Relaxed surfaces of PrRu2B (Pnma)

Miller indices refer to the conventional cell with roughly a = 6.0 Å, b = 4.2 Å, c = 10.1 Å. A slab's termination, or an adsorbate's site, needn't be the most stable one. Unless it was free, the lattice is the bulk crystal's, which may come from another functional.

A (101) slab (8 B, 8 Pr and 16 Ru atoms), relaxed in RPBE:
32
Lattice="4.3262 0 0 0 11.6611 0 0 0 25.6652" pbc="T T F"
Pr 3.245 1.842 8.118
Pr 1.082 7.973 8.387
Ru 3.245 5.752 8.554
B 1.082 10.755 9.171
Ru 3.245 10.708 9.507
Ru 1.082 1.096 9.86
B 1.082 3.173 10.091
Ru 1.082 5.204 10.088
Ru 3.245 3.416 10.423
Ru 3.245 7.701 10.452
B 3.245 5.571 10.562
Ru 1.082 9.602 10.929
B 3.245 9.679 11.321
Pr 3.245 0.804 11.869
Ru 1.082 2.765 12.396
Pr 1.082 7.078 12.469
Pr 3.245 4.584 13.196
Ru 3.245 8.896 13.269
Pr 1.082 10.858 13.796
B 1.082 1.982 14.344
Ru 3.245 2.059 14.736
B 1.082 6.09 15.103
Ru 1.082 3.96 15.213
Ru 1.082 8.245 15.243
Ru 3.245 6.457 15.577
B 3.245 8.488 15.574
Ru 3.245 10.565 15.806
Ru 1.082 0.953 16.158
B 3.245 0.906 16.494
Ru 1.082 5.909 17.111
Pr 3.245 3.688 17.278
Pr 1.082 9.819 17.547

A (101) slab with N added as an adsorbate (16 B, 1 N, 16 Pr and 32 Ru atoms), relaxed in RPBE with the first 40 atoms held:
65
Lattice="8.6525 0 0 0 11.6611 0 0 0 25.6652" pbc="T T F"
Pr 3.245 1.842 6.868
Pr 7.571 1.842 6.868
Pr 1.082 7.973 7.137
Pr 5.408 7.973 7.137
Ru 3.245 5.752 7.304
Ru 7.571 5.752 7.304
B 1.082 10.755 7.921
B 5.408 10.755 7.921
Ru 3.245 10.708 8.257
Ru 7.571 10.708 8.257
Ru 1.082 1.096 8.61
Ru 5.408 1.096 8.61
B 1.082 3.173 8.841
B 5.408 3.173 8.841
Ru 1.082 5.204 8.838
Ru 5.408 5.204 8.838
Ru 3.245 3.416 9.173
Ru 7.571 3.416 9.173
Ru 3.245 7.701 9.202
Ru 7.571 7.701 9.202
B 3.245 5.571 9.312
B 7.571 5.571 9.312
Ru 1.082 9.602 9.679
Ru 5.408 9.602 9.679
B 3.245 9.679 10.071
B 7.571 9.679 10.071
Pr 3.245 0.804 10.619
Pr 7.571 0.804 10.619
Ru 1.082 2.765 11.146
Ru 5.408 2.765 11.146
Pr 1.082 7.078 11.219
Pr 5.408 7.078 11.219
Pr 3.245 4.584 11.946
Pr 7.571 4.584 11.946
Ru 3.245 8.896 12.019
Ru 7.571 8.896 12.019
Pr 1.082 10.858 12.546
Pr 5.408 10.858 12.546
B 1.082 1.982 13.094
B 5.408 1.982 13.094
Ru 3.245 2.042 13.451
Ru 7.571 2.077 13.493
B 1.061 6.108 13.926
B 5.428 6.108 13.926
Ru 1.058 4.014 13.987
Ru 5.432 4.014 13.987
Ru 3.245 6.531 14.028
Ru 1.061 8.253 13.974
Ru 5.428 8.253 13.974
B 3.245 8.53 14.246
Ru 7.571 6.385 14.293
B 7.571 8.443 14.386
Ru 7.571 10.54 14.583
Ru 3.245 10.573 14.56
Ru 1.08 0.953 14.903
Ru 5.409 0.953 14.903
B 3.245 0.89 15.218
B 7.571 0.902 15.226
Pr 3.245 3.56 15.995
Pr 7.571 3.755 15.972
Ru 1.508 6.124 15.996
Ru 4.981 6.124 15.996
Pr 1.09 9.7 16.312
Pr 5.399 9.7 16.312
N 3.245 6.129 16.626

A (101) slab with N added as an adsorbate (16 B, 1 N, 16 Pr and 32 Ru atoms), relaxed in RPBE with the first 40 atoms held:
65
Lattice="8.6525 0 0 0 11.6611 0 0 0 25.6652" pbc="T T F"
Pr 3.245 1.842 6.868
Pr 7.571 1.842 6.868
Pr 1.082 7.973 7.137
Pr 5.408 7.973 7.137
Ru 3.245 5.752 7.304
Ru 7.571 5.752 7.304
B 1.082 10.755 7.921
B 5.408 10.755 7.921
Ru 3.245 10.708 8.257
Ru 7.571 10.708 8.257
Ru 1.082 1.096 8.61
Ru 5.408 1.096 8.61
B 1.082 3.173 8.841
B 5.408 3.173 8.841
Ru 1.082 5.204 8.838
Ru 5.408 5.204 8.838
Ru 3.245 3.416 9.173
Ru 7.571 3.416 9.173
Ru 3.245 7.701 9.202
Ru 7.571 7.701 9.202
B 3.245 5.571 9.312
B 7.571 5.571 9.312
Ru 1.082 9.602 9.679
Ru 5.408 9.602 9.679
B 3.245 9.679 10.071
B 7.571 9.679 10.071
Pr 3.245 0.804 10.619
Pr 7.571 0.804 10.619
Ru 1.082 2.765 11.146
Ru 5.408 2.765 11.146
Pr 1.082 7.078 11.219
Pr 5.408 7.078 11.219
Pr 3.245 4.584 11.946
Pr 7.571 4.584 11.946
Ru 3.245 8.896 12.019
Ru 7.571 8.896 12.019
Pr 1.082 10.858 12.546
Pr 5.408 10.858 12.546
B 1.082 1.982 13.094
B 5.408 1.982 13.094
Ru 3.249 2.061 13.481
Ru 7.566 2.062 13.481
B 1.081 6.068 13.82
Ru 1.082 3.996 13.923
B 5.408 6.077 13.878
Ru 1.081 8.228 13.937
Ru 5.408 3.951 13.978
Ru 5.408 8.216 13.979
Ru 3.221 6.432 14.34
Ru 7.594 6.432 14.34
B 3.247 8.469 14.325
B 7.569 8.469 14.326
Ru 3.24 10.541 14.565
Ru 7.575 10.541 14.564
Ru 1.081 0.943 14.897
Ru 5.408 0.94 14.904
B 3.239 0.885 15.219
B 7.576 0.885 15.22
Ru 5.407 5.891 15.871
Ru 1.082 6.068 15.961
Pr 3.165 3.616 16.096
Pr 7.65 3.616 16.096
Pr 1.081 9.526 16.315
Pr 5.408 9.769 16.289
N 1.082 4.727 17.112

A (101) slab (16 B, 16 Pr and 32 Ru atoms), relaxed in RPBE with the first 40 atoms held:
64
Lattice="8.6525 0 0 0 11.6611 0 0 0 25.6652" pbc="T T F"
Pr 3.245 1.842 6.868
Pr 7.571 1.842 6.868
Pr 1.082 7.973 7.137
Pr 5.408 7.973 7.137
Ru 3.245 5.752 7.304
Ru 7.571 5.752 7.304
B 1.082 10.755 7.921
B 5.408 10.755 7.921
Ru 3.245 10.708 8.257
Ru 7.571 10.708 8.257
Ru 1.082 1.096 8.61
Ru 5.408 1.096 8.61
B 1.082 3.173 8.841
B 5.408 3.173 8.841
Ru 1.082 5.204 8.838
Ru 5.408 5.204 8.838
Ru 3.245 3.416 9.173
Ru 7.571 3.416 9.173
Ru 3.245 7.701 9.202
Ru 7.571 7.701 9.202
B 3.245 5.571 9.312
B 7.571 5.571 9.312
Ru 1.082 9.602 9.679
Ru 5.408 9.602 9.679
B 3.245 9.679 10.071
B 7.571 9.679 10.071
Pr 3.245 0.804 10.619
Pr 7.571 0.804 10.619
Ru 1.082 2.765 11.146
Ru 5.408 2.765 11.146
Pr 1.082 7.078 11.219
Pr 5.408 7.078 11.219
Pr 3.245 4.584 11.946
Pr 7.571 4.584 11.946
Ru 3.245 8.896 12.019
Ru 7.571 8.896 12.019
Pr 1.082 10.858 12.546
Pr 5.408 10.858 12.546
B 1.082 1.982 13.094
B 5.408 1.982 13.094
Ru 3.245 2.063 13.485
Ru 7.571 2.062 13.485
B 1.082 6.089 13.849
B 5.407 6.089 13.849
Ru 1.082 3.96 13.964
Ru 5.407 3.96 13.964
Ru 1.081 8.248 13.995
Ru 5.408 8.248 13.995
Ru 3.245 6.462 14.32
Ru 7.571 6.461 14.322
B 3.245 8.493 14.327
B 7.571 8.494 14.331
Ru 3.245 10.57 14.558
Ru 7.571 10.57 14.558
Ru 1.082 0.958 14.91
Ru 5.408 0.958 14.91
B 3.245 0.912 15.246
B 7.571 0.913 15.248
Ru 1.083 5.92 15.858
Ru 5.407 5.92 15.858
Pr 3.245 3.699 16.026
Pr 7.571 3.7 16.026
Pr 1.082 9.828 16.297
Pr 5.407 9.828 16.297
